Relaxed point defects in In9As8Te2Rb (I-4m2)

Each is one defect in a periodic cell, named by the atoms that it adds and removes. Nearby atoms may have rearranged, and its site needn't be the most stable one. Unless it was free, the lattice is the bulk crystal's, which may come from another functional.

Rb in place of one As atom (As47In54Rb7Te12, charge +3, atomic moments summing to 0.5 μB), relaxed in r2SCAN+rVV10:
120
Lattice="8.644 4.322 0 8.644 -8.644 0 -2.161 -2.161 -32.0062" pbc="T T T"
In 6.475 -6.482 -31.937
In 10.799 -6.49 -31.931
In 2.153 -2.165 -31.931
In 6.482 -2.171 -31.94
In 10.797 -2.166 -31.933
In 6.479 2.157 -31.939
As 6.479 -8.647 -30.468
As 2.148 -4.326 -30.461
As 6.478 -4.326 -30.46
As 10.797 -4.327 -30.461
As 2.151 -0.005 -30.459
As 6.475 -0.007 -30.47
In 4.312 -4.324 -28.959
In 12.961 -4.326 -28.959
In 4.316 -0.005 -28.959
In 8.631 -0.004 -28.952
In 8.634 -8.645 -28.95
In 8.638 -4.326 -28.949
As 4.316 -6.485 -27.48
As 8.64 -6.485 -27.466
As 12.961 -6.487 -27.478
As -0.011 -2.164 -27.47
As 4.315 -2.163 -27.478
As 8.637 -2.164 -27.468
In 6.472 -6.479 -25.979
In 10.806 -6.483 -25.973
In 2.156 -2.162 -25.981
In 6.471 -2.161 -25.976
In 10.803 -2.161 -25.977
In 6.471 2.16 -25.971
As 6.474 -8.639 -24.487
As 2.167 -4.321 -24.487
As 6.466 -4.321 -24.484
As 10.807 -4.32 -24.483
As 2.159 -0.004 -24.487
As 6.472 -0.003 -24.481
In 8.639 -8.641 -23.007
In 4.316 -4.318 -22.978
In 8.635 -4.32 -23.013
In 12.966 -4.309 -22.986
In 4.312 -0.01 -22.986
In 8.646 0.005 -23.012
As 4.315 -6.476 -21.468
As 8.644 -6.478 -21.511
As 12.959 -6.482 -21.5
As -0.013 -2.16 -21.51
As 4.315 -2.162 -21.466
As 8.638 -2.158 -21.515
In 6.5 -6.485 -20.017
In 10.798 -6.461 -20.024
In 2.13 -2.151 -20.015
In 10.775 -2.179 -20.011
In 6.5 -2.137 -20.012
In 6.474 2.143 -20.024
Te 6.509 -8.661 -18.255
Te 2.15 0.024 -18.252
Te 2.076 -4.329 -18.236
Te 6.578 -4.308 -18.238
Te 10.77 -4.324 -18.216
Te 6.526 0.007 -18.214
Rb 4.353 -6.436 -16.524
Rb 4.301 -2.206 -16.516
Rb 12.974 -6.478 -16.259
Rb 8.618 -6.537 -16.245
Rb 0.038 -2.101 -16.242
Rb 8.648 -2.154 -16.086
Te 10.671 -4.652 -13.878
Te 15.041 -4.11 -13.865
Te 2.278 -0.212 -13.866
Te 6.628 0.348 -13.864
Te 6.209 -4.105 -13.583
Te 11.089 -0.207 -13.582
In 12.606 -2.823 -13.017
In 4.71 -1.49 -13.003
In 8.659 -8.645 -12.188
In 8.607 -4.264 -12.069
In 8.699 -0.05 -12.063
Rb 12.963 -6.471 -11.635
In 4.326 -4.323 -11.357
As 8.655 -6.492 -10.622
As 8.655 2.175 -10.616
As 8.652 -2.159 -10.525
As 12.937 -2.422 -10.4
As 4.365 -1.907 -10.393
In 6.542 -6.544 -9.018
In 6.551 -2.211 -8.951
In 2.116 -2.102 -9.006
In 10.754 -2.115 -8.953
In 10.302 -6.443 -8.62
In 6.997 2.121 -8.622
As 6.498 -4.386 -7.508
As 10.803 0.057 -7.504
As 15.131 -4.31 -7.431
As 10.811 -4.244 -7.421
As 6.488 -0.08 -7.423
As 2.169 -0.012 -7.426
In 4.329 -4.327 -5.982
In 8.608 -4.321 -5.904
In 12.97 -4.345 -5.875
In 4.332 0.016 -5.873
In 8.69 -0.012 -5.904
In 8.649 -8.648 -5.842
As 4.324 -2.186 -4.477
As 12.962 -2.145 -4.476
As 8.633 -6.468 -4.423
As 12.966 -6.486 -4.412
As 8.641 -2.167 -4.44
As 8.65 2.136 -4.425
In 6.457 -6.479 -2.915
In 10.793 -6.489 -2.893
In 2.181 -2.178 -2.918
In 6.465 -2.165 -2.923
In 10.816 -2.172 -2.926
In 6.491 2.156 -2.89
As 2.159 -0.017 -1.451
As 10.804 -0.015 -1.453
As 6.474 -4.32 -1.448
As 10.801 -4.322 -1.445
As 15.119 -4.317 -1.447
As 6.475 -0.013 -1.444

Rb in place of one As atom (As47In54Rb7Te12, charge -1, atomic moments summing to 0.6 μB), relaxed in r2SCAN+rVV10:
120
Lattice="8.644 4.322 0 8.644 -8.644 0 -2.161 -2.161 -32.0062" pbc="T T T"
As 6.481 -8.633 -30.511
As 2.166 -4.318 -30.513
As 6.48 -4.317 -30.518
As 10.807 -4.314 -30.503
As 2.174 -0.009 -30.501
As 6.485 0 -30.518
In 8.642 -8.639 -29.003
In 4.32 -4.318 -28.999
In 8.636 -4.318 -29.003
In 12.964 -4.315 -28.995
In 4.33 -0.001 -28.993
In 8.641 0.003 -29.005
As 4.304 -6.476 -27.479
As 8.622 -6.479 -27.485
As 12.947 -6.479 -27.482
As -0.023 -2.158 -27.487
As 4.303 -2.161 -27.478
As 8.621 -2.157 -27.485
In 6.46 -6.48 -25.965
In 10.78 -6.481 -25.971
In 2.133 -2.158 -25.97
In 6.459 -2.163 -25.964
In 10.779 -2.161 -25.97
In 6.46 2.163 -25.966
As 6.438 -8.642 -24.452
As 2.115 -4.321 -24.459
As 10.762 -4.321 -24.456
As 2.114 0.004 -24.457
As 6.437 0 -24.456
As 6.442 -4.321 -24.448
In 8.596 -8.639 -22.934
In 4.271 -4.323 -22.937
In 8.602 -4.32 -22.931
In 12.916 -4.317 -22.932
In 4.272 0.005 -22.938
In 8.595 -0.002 -22.938
As 4.255 -6.481 -21.42
As 8.586 -6.482 -21.423
As 12.898 -6.482 -21.426
As -0.059 -2.163 -21.432
As 4.251 -2.16 -21.433
As 8.591 -2.158 -21.424
In 6.418 -6.488 -19.905
In 10.74 -6.492 -19.891
In 2.092 -2.169 -19.899
In 6.414 -2.171 -19.924
In 10.74 -2.164 -19.882
In 6.419 2.158 -19.918
Te 6.366 -4.32 -18.154
Te 6.353 -0.005 -18.158
Te 6.357 -8.66 -18.141
Te 2.048 -4.317 -18.122
Te 10.677 -4.331 -18.128
Te 2.017 -0.012 -18.137
Rb 8.429 -6.527 -15.956
Rb 12.835 -6.532 -15.91
Rb 12.862 -2.21 -15.936
Rb 4.207 -2.129 -15.932
Rb 8.46 -2.084 -15.923
Rb 8.332 2.08 -15.838
Te 10.608 -4.301 -13.99
Te 1.888 -0.076 -14.047
Te 6.341 -4.329 -13.944
Te 10.719 -0.019 -13.888
Te 14.694 -4.437 -13.556
Te 6.197 0.006 -13.551
In 8.454 -8.626 -12.156
In 8.483 -4.305 -12.175
In 4.236 -4.329 -12.095
In 8.598 -0.031 -12.055
In 12.321 -4.387 -11.761
In 3.625 0.07 -11.83
As 8.59 -6.461 -10.688
As 9.081 2.195 -10.665
As 4.52 -2.177 -10.648
As 8.785 -2.204 -10.588
As 12.964 -2.101 -10.57
Rb 5.855 2.065 -10.475
In 11.111 -6.453 -9.903
In 6.502 -6.467 -9.085
In 6.648 -2.178 -9.09
In 10.908 -2.167 -8.96
In 2.557 -2.142 -8.985
In 8.088 2.158 -8.167
As 10.885 -4.526 -7.757
As 2.285 0.239 -7.793
As 6.545 -4.32 -7.553
As 15.169 -4.327 -7.609
As 6.565 -0.002 -7.576
As 10.816 0.016 -7.486
In 8.785 -4.37 -6.162
In 8.774 -8.499 -6.143
In 12.963 -4.359 -6.137
In 4.335 0.081 -6.141
In 4.376 -4.321 -6.043
In 8.658 -0.085 -5.92
As 13.002 -2.199 -4.583
As 4.356 -2.106 -4.602
As 8.707 2.231 -4.592
As 13.031 -6.463 -4.539
As 8.714 -6.445 -4.519
As 8.721 -2.273 -4.514
In 6.508 -6.497 -3.068
In 6.504 -2.169 -3.078
In 2.205 -2.145 -3.067
In 6.563 2.194 -3.058
In 10.878 -6.479 -3.029
In 10.882 -2.179 -3.022
As 6.521 0.004 -1.563
As 6.488 -4.326 -1.55
As 10.842 -4.329 -1.499
As 15.152 -4.31 -1.517
As 2.196 0 -1.52
As 10.833 0.01 -1.545
In 4.338 -4.319 -0.025
In 8.648 -4.315 -0.035
In 12.997 -4.324 0.003
In 0.028 0.009 -0.019
In 4.365 0.001 -0.034
In 8.666 0.001 -0.039

Rb in place of one As atom (As47In54Rb7Te12, charge -3, atomic moments summing to 0.6 μB), relaxed in r2SCAN+rVV10:
120
Lattice="8.644 4.322 0 8.644 -8.644 0 -2.161 -2.161 -32.0062" pbc="T T T"
In 6.449 -10.213 -31.885
In 6.481 -7.072 -31.891
In 6.475 -2.164 -31.915
As 6.413 -4.542 -30.761
As 6.55 0.217 -30.763
As 10.762 -4.326 -30.663
As 2.202 0.01 -30.658
As 2.158 -4.32 -30.555
In 8.506 -4.329 -29.209
In 4.462 0.013 -29.207
In 4.385 -4.308 -29.113
In 8.577 -0.013 -29.112
Rb 6.498 -8.64 -28.868
In 9.951 -8.627 -28.164
In 11.676 -4.334 -28.176
As 8.645 -2.177 -27.575
As 4.34 -2.144 -27.576
As 4.348 -6.383 -27.461
As -0.009 -2.261 -27.461
As 13.017 -6.59 -27.449
As 8.616 -6.366 -27.446
In 6.493 -2.166 -26.073
In 2.201 -2.2 -26.012
In 10.784 -2.115 -26.011
In 10.819 -6.48 -25.92
In 6.482 -6.392 -25.912
In 6.505 2.067 -25.91
As 6.497 -8.645 -24.468
As 2.175 -4.319 -24.414
As 10.827 -4.279 -24.425
As 6.506 -4.249 -24.4
As 6.49 -0.079 -24.402
As 2.173 -0.039 -24.424
In 8.65 -8.655 -22.947
In 4.34 -4.329 -22.921
In 8.681 -4.293 -22.915
In 12.993 -4.312 -22.946
In 4.32 -0.034 -22.913
In 8.655 0.002 -22.922
As 4.359 -6.488 -21.401
As 8.658 -6.484 -21.43
As 12.986 -6.486 -21.43
As -0.007 -2.158 -21.404
As 4.326 -2.183 -21.379
As 8.67 -2.145 -21.381
In 6.517 -6.482 -19.907
In 10.822 -6.483 -19.937
In 2.155 -2.165 -19.906
In 6.498 -2.166 -19.899
In 10.839 -2.161 -19.905
In 6.482 2.158 -19.907
Te 6.49 -8.646 -18.121
Te 2.169 -4.325 -18.115
Te 6.498 -4.327 -18.11
Te 10.816 -4.332 -18.131
Te 2.161 0.008 -18.135
Te 6.483 -0.001 -18.116
Rb 4.323 -6.481 -16.022
Rb 8.65 -6.48 -16.013
Rb 12.969 -6.483 -16.017
Rb 0.007 -2.159 -16.018
Rb 4.324 -2.158 -16.024
Rb 8.651 -2.163 -16.021
Te 6.479 -4.324 -13.902
Te 10.807 -4.322 -13.902
Te 15.122 -4.325 -13.902
Te 2.161 0 -13.899
Te 6.48 -0.005 -13.903
Te 10.805 0.002 -13.9
In 8.64 -8.64 -12.12
In 4.321 -4.317 -12.115
In 8.644 -4.318 -12.122
In 12.965 -4.319 -12.114
In 4.323 0.002 -12.116
In 8.642 0.002 -12.12
As 8.637 -6.478 -10.627
As 12.961 -6.481 -10.62
As 4.317 -2.157 -10.618
As 8.643 -2.158 -10.626
As 12.961 -2.157 -10.619
As 8.632 2.164 -10.627
In 6.479 -6.472 -9.09
In 10.796 -6.486 -9.094
In 2.147 -2.157 -9.095
In 6.484 -2.16 -9.093
In 10.799 -2.16 -9.087
In 6.476 2.165 -9.086
As 6.48 -4.315 -7.598
As 10.796 -4.327 -7.607
As 15.124 -4.313 -7.606
As 2.151 -0.001 -7.602
As 6.477 -0.001 -7.605
As 10.799 0.006 -7.607
In 8.635 -8.632 -6.058
In 4.311 -4.307 -6.059
In 8.642 -4.335 -6.059
In 12.96 -4.323 -6.073
In 4.317 -0.015 -6.064
In 8.64 -0.001 -6.068
As 8.634 -6.484 -4.569
As 12.993 -6.488 -4.605
As 4.306 -2.16 -4.559
As 8.635 -2.161 -4.591
As 12.915 -2.158 -4.605
As 8.633 2.16 -4.591
In 6.415 -6.475 -3.071
In 10.85 -6.493 -3.068
In 6.487 -2.175 -3.035
In 10.773 -2.175 -3.02
In 2.127 -2.144 -3.024
In 6.49 2.17 -3.024
As 6.545 -4.335 -1.56
As 10.718 -4.347 -1.575
As 15.189 -4.3 -1.581
As 6.513 -0.007 -1.557
As 10.758 0.005 -1.556
As 2.076 0.017 -1.549
In 12.956 -4.321 -0.185
In 4.338 -4.291 -0.12
In 4.29 -0.023 -0.117

Rb in place of one In atom (As48In53Rb7Te12, charge -2), relaxed in r2SCAN+rVV10:
120
Lattice="8.644 4.322 0 8.644 -8.644 0 -2.161 -2.161 -32.0062" pbc="T T T"
As 6.498 -8.647 -30.537
As 2.16 -4.322 -30.522
As 6.48 -4.322 -30.529
As 10.803 -4.322 -30.521
As 2.16 -0.001 -30.521
As 6.466 0.003 -30.536
In 8.647 -8.648 -28.994
In 4.324 -4.325 -28.998
In 8.637 -4.321 -29.001
In 12.981 -4.323 -29.025
In 4.317 0.005 -28.993
In 8.626 0 -29.025
As 4.334 -6.496 -27.531
As 8.634 -6.481 -27.522
As 12.973 -6.467 -27.525
As -0.003 -2.177 -27.527
As 4.334 -2.163 -27.521
As 8.635 -2.151 -27.532
In 6.481 -6.504 -25.979
In 10.804 -6.447 -26.008
In 2.164 -2.197 -26.008
In 10.806 -2.163 -26.023
In 6.489 -2.148 -25.98
In 6.486 2.159 -25.986
As 2.164 0 -24.607
As 6.46 -8.654 -24.499
As 2.257 -4.356 -24.517
As 6.487 -4.325 -24.519
As 10.714 -4.292 -24.513
As 6.513 0.004 -24.501
In 8.689 -8.673 -23.039
In 12.883 -4.361 -23.017
In 4.285 0.023 -23.041
In 8.734 0.032 -23.021
In 4.39 -4.329 -22.908
In 8.581 -4.322 -22.905
As 12.851 -6.5 -21.593
As 0.126 -2.153 -21.598
As 4.357 -6.538 -21.465
As 8.474 -6.544 -21.487
As 4.5 -2.109 -21.49
As 8.615 -2.111 -21.465
In 10.71 -6.522 -20.129
In 2.264 -2.134 -20.132
In 10.808 -2.161 -20.013
In 6.425 -6.62 -19.768
In 6.545 -2.033 -19.768
Rb 6.495 2.16 -19.504
Te 10.885 -4.372 -18.301
Te 2.093 -4.276 -18.294
Te 2.16 -0.007 -18.29
Te 6.488 -4.327 -18.218
Te 6.485 -8.226 -17.522
Te 6.497 -0.421 -17.522
Rb 12.956 -6.498 -16.072
Rb 0.016 -2.149 -16.071
Rb 4.144 -6.282 -16.002
Rb 8.838 -6.315 -16.011
Rb 8.827 -2.358 -16.008
Rb 4.124 -2.344 -16.003
Te 6.484 -4.32 -13.815
Te 10.868 -4.328 -13.754
Te 15.136 -4.292 -13.805
Te 2.163 0.002 -13.818
Te 6.48 -0.034 -13.801
Te 10.755 0.004 -13.761
In 8.639 -8.654 -12.069
In 4.321 -4.319 -12.063
In 8.65 -4.324 -12.065
In 4.329 0.012 -12.067
In 13.034 -4.329 -12.014
In 8.586 0.009 -12.018
As 8.651 -6.487 -10.552
As 4.321 -2.156 -10.551
As 12.974 -6.494 -10.522
As 8.64 -2.171 -10.536
As 12.975 -2.148 -10.533
As 8.64 2.174 -10.524
In 6.496 -6.475 -9.045
In 10.802 -6.481 -9.043
In 2.168 -2.161 -9.046
In 6.478 -2.167 -9.045
In 10.806 -2.162 -9.047
In 6.486 2.161 -9.022
As 6.485 -4.321 -7.53
As 10.805 -4.32 -7.536
As 15.127 -4.313 -7.531
As 2.161 0 -7.536
As 6.485 -0.008 -7.529
As 10.804 0 -7.538
In 8.646 -8.645 -6.031
In 4.319 -4.326 -6.035
In 8.646 -4.316 -6.029
In 12.965 -4.318 -6.031
In 4.321 0.003 -6.031
In 8.646 -0.004 -6.029
As 8.645 -6.481 -4.53
As 12.966 -6.48 -4.531
As 4.32 -2.163 -4.534
As 8.644 -2.16 -4.522
As 12.964 -2.159 -4.528
As 8.643 2.159 -4.529
In 6.482 -6.481 -3.021
In 10.805 -6.481 -3.02
In 2.162 -2.163 -3.021
In 6.476 -2.163 -3.019
In 10.806 -2.16 -3.015
In 6.482 2.161 -3.02
As 6.481 -4.323 -1.522
As 10.809 -4.322 -1.523
As 15.124 -4.32 -1.527
As 2.165 -0.001 -1.528
As 6.478 -0.001 -1.527
As 10.804 0.002 -1.52
In 4.322 -4.323 -0.004
In 8.646 -4.32 -0.012
In 12.968 -4.322 -0.003
In 0.001 0 -0.02
In 4.322 -0.001 -0.004
In 8.639 -0.002 -0.011

Rb in place of one In atom (As48In53Rb7Te12, charge -1, atomic moments summing to 0.6 μB), relaxed in r2SCAN+rVV10:
120
Lattice="8.644 4.322 0 8.644 -8.644 0 -2.161 -2.161 -32.0062" pbc="T T T"
As 6.498 -8.646 -30.537
As 2.16 -4.322 -30.52
As 6.481 -4.322 -30.53
As 10.803 -4.321 -30.52
As 2.16 -0.001 -30.518
As 6.467 0.002 -30.536
In 8.646 -8.648 -29.002
In 4.326 -4.326 -29.01
In 8.637 -4.32 -29.01
In 12.982 -4.323 -29.034
In 4.319 0.003 -29.002
In 8.625 0 -29.032
As 4.337 -6.496 -27.532
As 8.631 -6.48 -27.522
As 12.975 -6.468 -27.527
As -0.006 -2.176 -27.526
As 4.337 -2.164 -27.523
As 8.631 -2.15 -27.532
In 6.481 -6.499 -25.988
In 10.806 -6.447 -26.027
In 2.164 -2.197 -26.026
In 10.806 -2.163 -26.043
In 6.487 -2.149 -25.987
In 6.484 2.16 -25.996
As 2.167 0.001 -24.616
As 6.461 -8.652 -24.499
As 2.255 -4.357 -24.529
As 6.487 -4.324 -24.511
As 10.719 -4.291 -24.525
As 6.508 0.004 -24.5
In 8.695 -8.668 -23.059
In 4.28 0.025 -23.052
In 12.882 -4.362 -23.036
In 8.734 0.03 -23.044
In 4.379 -4.33 -22.928
In 8.595 -4.321 -22.924
As 12.837 -6.496 -21.599
As 0.145 -2.153 -21.618
As 4.349 -6.539 -21.478
As 8.493 -6.54 -21.492
As 4.478 -2.112 -21.496
As 8.62 -2.11 -21.479
In 10.716 -6.512 -20.113
In 2.254 -2.141 -20.117
In 10.806 -2.163 -20.019
In 6.425 -6.604 -19.808
In 6.541 -2.048 -19.81
Rb 6.505 2.154 -19.547
Te 10.862 -4.356 -18.28
Te 2.104 -4.291 -18.281
Te 2.159 -0.007 -18.274
Te 6.486 -4.325 -18.233
Te 6.491 -8.23 -17.579
Te 6.472 -0.423 -17.581
Rb 12.967 -6.492 -15.999
Rb -0.001 -2.159 -15.998
Rb 4.181 -6.308 -15.933
Rb 8.805 -6.327 -15.925
Rb 4.166 -2.32 -15.925
Rb 8.788 -2.338 -15.936
Te 6.486 -4.318 -13.815
Te 10.865 -4.322 -13.765
Te 15.135 -4.297 -13.808
Te 2.163 0.005 -13.823
Te 6.48 -0.03 -13.805
Te 10.755 -0.007 -13.763
In 8.642 -8.651 -12.06
In 4.321 -4.32 -12.054
In 8.653 -4.323 -12.057
In 4.328 0.011 -12.059
In 13.027 -4.326 -12.009
In 8.589 0.006 -12.011
As 8.653 -6.485 -10.55
As 12.974 -6.493 -10.524
As 4.32 -2.156 -10.55
As 8.643 -2.172 -10.535
As 12.974 -2.149 -10.531
As 8.642 2.173 -10.526
In 6.497 -6.475 -9.039
In 10.804 -6.48 -9.038
In 2.168 -2.161 -9.039
In 6.479 -2.167 -9.041
In 10.807 -2.162 -9.039
In 6.487 2.16 -9.019
As 6.486 -4.32 -7.529
As 10.806 -4.321 -7.533
As 15.128 -4.314 -7.531
As 2.161 0.001 -7.535
As 6.486 -0.008 -7.53
As 10.804 -0.001 -7.535
In 8.646 -8.645 -6.028
In 4.321 -4.326 -6.032
In 8.646 -4.317 -6.025
In 12.967 -4.319 -6.028
In 4.322 0.002 -6.03
In 8.646 -0.004 -6.026
As 8.645 -6.482 -4.528
As 12.967 -6.481 -4.53
As 4.32 -2.163 -4.533
As 8.645 -2.161 -4.52
As 12.964 -2.16 -4.527
As 8.644 2.159 -4.528
In 6.482 -6.482 -3.022
In 10.806 -6.481 -3.021
In 2.162 -2.163 -3.022
In 6.477 -2.162 -3.021
In 10.807 -2.161 -3.016
In 6.482 2.16 -3.021
As 6.481 -4.323 -1.522
As 10.811 -4.323 -1.522
As 15.124 -4.321 -1.525
As 2.165 -0.001 -1.526
As 6.477 -0.001 -1.525
As 10.805 0.001 -1.52
In 4.321 -4.322 -0.009
In 8.647 -4.32 -0.017
In 12.969 -4.322 -0.006
In 0.001 -0.001 -0.024
In 4.321 0 -0.008
In 8.639 -0.002 -0.017

In in place of one Te atom (As48In55Rb6Te11, charge +1), relaxed in r2SCAN+rVV10:
120
Lattice="8.644 4.322 0 8.644 -8.644 0 -2.161 -2.161 -32.0062" pbc="T T T"
As 6.485 -8.645 -30.497
As 2.149 -4.322 -30.504
As 6.479 -4.321 -30.5
As 10.799 -4.325 -30.5
As 2.15 0.004 -30.501
As 6.48 0.001 -30.495
In 8.641 -8.64 -28.981
In 4.311 -4.32 -29.005
In 8.639 -4.328 -28.992
In 12.963 -4.327 -29
In 4.311 0.009 -29.001
In 8.64 -0.001 -28.985
As 4.329 -6.483 -27.499
As 8.646 -6.479 -27.462
As 12.958 -6.482 -27.475
As -0.004 -2.161 -27.469
As 4.299 -2.157 -27.497
As 8.646 -2.169 -27.474
In 6.474 -6.482 -25.975
In 10.807 -6.477 -25.954
In 2.158 -2.158 -25.965
In 6.459 -2.164 -26.008
In 10.823 -2.179 -25.99
In 6.475 2.16 -25.972
As 6.473 -8.643 -24.456
As 2.179 -4.343 -24.476
As 6.47 -4.308 -24.477
As 6.464 -0.018 -24.478
As 10.865 -4.314 -24.432
As 2.151 0.003 -24.436
In 4.326 -4.344 -22.951
In 8.654 -4.273 -23.021
In 8.646 -0.057 -23.016
In 4.322 0.009 -22.952
In 8.625 -8.645 -22.945
In 13.012 -4.321 -22.877
As 8.584 -6.418 -21.491
As -0.099 -2.23 -21.491
As 4.377 -6.463 -21.364
As 13.019 -6.513 -21.37
As 4.29 -2.165 -21.45
As 8.643 -2.168 -21.426
In 10.762 -6.395 -20.037
In 2.077 -2.275 -20.035
In 6.45 -2.17 -19.965
In 10.814 -2.157 -19.925
In 6.509 -6.299 -19.79
In 6.485 1.975 -19.76
In 7.423 -8.644 -18.662
Te 1.725 -0.011 -18.25
Te 2.099 -4.317 -18.145
Te 10.994 -4.338 -18.15
Te 6.509 -4.181 -18.056
Te 6.291 -0.158 -18.052
Rb 4.344 -6.405 -15.976
Rb 12.938 -6.54 -15.932
Rb 8.68 -6.315 -15.857
Rb 4.207 -2.209 -15.896
Rb 8.683 -2.154 -15.943
Rb 8.629 1.988 -15.836
Te 15.137 -4.32 -13.962
Te 10.823 -4.292 -13.853
Te 2.148 0.002 -13.877
Te 6.474 -4.293 -13.835
Te 6.459 -0.044 -13.833
Te 10.809 -0.037 -13.811
In 8.63 -8.637 -12.111
In 8.649 -4.302 -12.074
In 12.995 -4.313 -12.111
In 4.297 -0.003 -12.067
In 8.625 -0.009 -12.057
In 4.33 -4.317 -12.04
As 8.64 -6.482 -10.6
As 12.974 -6.468 -10.598
As 4.311 -2.152 -10.558
As 8.641 -2.161 -10.556
As 12.988 -2.175 -10.577
As 8.628 2.177 -10.594
In 6.497 -6.483 -9.051
In 10.806 -6.474 -9.08
In 2.142 -2.154 -9.057
In 10.817 -2.169 -9.061
In 6.479 2.168 -9.061
In 6.476 -2.155 -9.042
As 6.48 -4.322 -7.551
As 10.802 -4.326 -7.557
As 15.129 -4.32 -7.552
As 2.158 0.013 -7.565
As 6.48 0.011 -7.553
As 10.801 0 -7.564
In 8.647 -8.64 -6.037
In 4.315 -4.321 -6.039
In 8.641 -4.319 -6.036
In 12.965 -4.323 -6.039
In 4.316 0.007 -6.04
In 8.644 0 -6.039
As 8.638 -6.48 -4.532
As 12.962 -6.48 -4.53
As 4.317 -2.157 -4.538
As 8.637 -2.158 -4.533
As 12.958 -2.161 -4.536
As 8.645 2.162 -4.536
In 6.475 -6.483 -3.02
In 10.798 -6.479 -3.019
In 2.158 -2.161 -3.021
In 6.474 -2.159 -3.019
In 10.798 -2.161 -3.022
In 6.483 2.16 -3.021
As 6.476 -4.321 -1.513
As 10.798 -4.319 -1.512
As 15.126 -4.323 -1.512
As 2.158 0.001 -1.516
As 6.48 0.002 -1.51
As 10.801 0 -1.515
In 8.637 -4.322 -0.003
In 12.962 -4.321 -0.008
In 0.001 0 -0.003
In 4.316 0.003 -0.004
In 8.644 0.002 -0.002
In 12.959 -0.002 -0.003

In in place of one Te atom (As48In55Rb6Te11, charge -1), relaxed in r2SCAN+rVV10:
120
Lattice="8.644 4.322 0 8.644 -8.644 0 -2.161 -2.161 -32.0062" pbc="T T T"
In 10.801 -2.162 -32.003
As 6.472 -8.641 -30.507
As 2.156 -4.32 -30.507
As 6.474 -4.322 -30.506
As 10.802 -4.325 -30.504
As 2.154 0.003 -30.502
As 6.472 -0.001 -30.51
In 8.632 -8.638 -28.988
In 4.315 -4.32 -28.982
In 8.637 -4.33 -28.99
In 12.96 -4.323 -28.977
In 4.316 0.006 -28.982
In 8.633 -0.001 -28.995
As 4.32 -6.481 -27.485
As 8.634 -6.483 -27.484
As 12.965 -6.482 -27.477
As -0.024 -2.161 -27.504
As 4.31 -2.157 -27.49
As 8.648 -2.164 -27.505
In 6.476 -6.491 -25.952
In 10.796 -6.487 -25.964
In 2.132 -2.16 -25.987
In 6.487 -2.165 -25.992
In 10.8 -2.162 -25.967
In 6.482 2.167 -25.947
As 2.14 -4.313 -24.489
As 6.482 -4.309 -24.484
As 10.796 -4.323 -24.475
As 2.131 -0.012 -24.484
As 6.489 -0.02 -24.485
As 6.478 -8.643 -24.449
In 4.307 -4.3 -22.981
In 4.308 -0.025 -22.993
In 8.644 -8.634 -22.91
In 8.635 -4.337 -22.948
In 12.942 -4.327 -22.928
In 8.638 0.001 -22.94
As 13.028 -6.536 -21.496
As 4.423 -6.442 -21.497
As 8.594 -6.461 -21.411
As -0.082 -2.174 -21.439
As 4.337 -2.158 -21.448
As 8.657 -2.174 -21.444
In 10.844 -6.509 -20.054
In 2.118 -2.164 -20.01
In 10.897 -2.133 -20.037
In 6.502 -2.159 -19.904
In 6.478 -6.726 -19.755
In 6.446 2.397 -19.778
Te 2.167 -4.323 -18.212
Te 6.586 -4.314 -18.19
Te 11.284 -4.327 -18.246
Te 1.899 0.007 -18.213
Te 6.399 -0.004 -18.197
In 14.588 -4.335 -17.796
Rb 4.306 -2.154 -16.153
Rb 8.62 -6.421 -16.055
Rb 8.673 -2.161 -16.15
Rb 8.54 2.094 -16.077
Rb 12.846 -6.714 -15.887
Rb 4.274 -6.265 -15.872
Te 10.794 -4.309 -13.864
Te 15.114 -4.327 -13.882
Te 6.488 -4.273 -13.834
Te 2.093 -0.063 -13.826
Te 6.469 -0.046 -13.829
Te 10.762 0.046 -13.825
In 8.57 -8.651 -12.067
In 4.31 -4.303 -12.088
In 8.65 -4.314 -12.081
In 12.972 -4.322 -12.108
In 4.282 -0.014 -12.094
In 8.612 0.002 -12.054
As 8.638 -6.476 -10.574
As 12.956 -6.484 -10.593
As 4.31 -2.157 -10.56
As 8.644 -2.164 -10.557
As 12.963 -2.158 -10.593
As 8.623 2.161 -10.55
In 6.476 -6.477 -9.073
In 10.803 -6.477 -9.075
In 2.149 -2.16 -9.056
In 6.477 -2.162 -9.058
In 10.814 -2.161 -9.065
In 6.459 2.156 -9.059
As 6.475 -4.324 -7.551
As 10.804 -4.322 -7.556
As 15.115 -4.317 -7.559
As 2.155 0.009 -7.558
As 10.802 -0.002 -7.552
As 6.471 -0.001 -7.547
In 8.636 -8.642 -6.049
In 4.317 -4.323 -6.038
In 8.641 -4.321 -6.045
In 12.962 -4.319 -6.04
In 4.31 0.001 -6.038
In 8.639 -0.001 -6.042
As 8.639 -6.483 -4.537
As 12.962 -6.48 -4.534
As 4.314 -2.16 -4.533
As 8.638 -2.161 -4.534
As 12.961 -2.16 -4.531
As 8.641 2.163 -4.539
In 6.48 -6.481 -3.02
In 10.799 -6.48 -3.021
In 2.154 -2.16 -3.018
In 6.475 -2.158 -3.02
In 10.8 -2.161 -3.019
In 6.481 2.162 -3.023
As 6.476 -4.319 -1.518
As 10.8 -4.321 -1.513
As 15.124 -4.322 -1.519
As 2.157 0.003 -1.516
As 6.478 0.002 -1.517
As 10.8 0 -1.516
In 8.635 -4.32 -0.001
In 12.965 -4.323 0
In 17.284 -4.32 0.001
In 4.318 0.004 0.002
In 8.639 -0.001 0
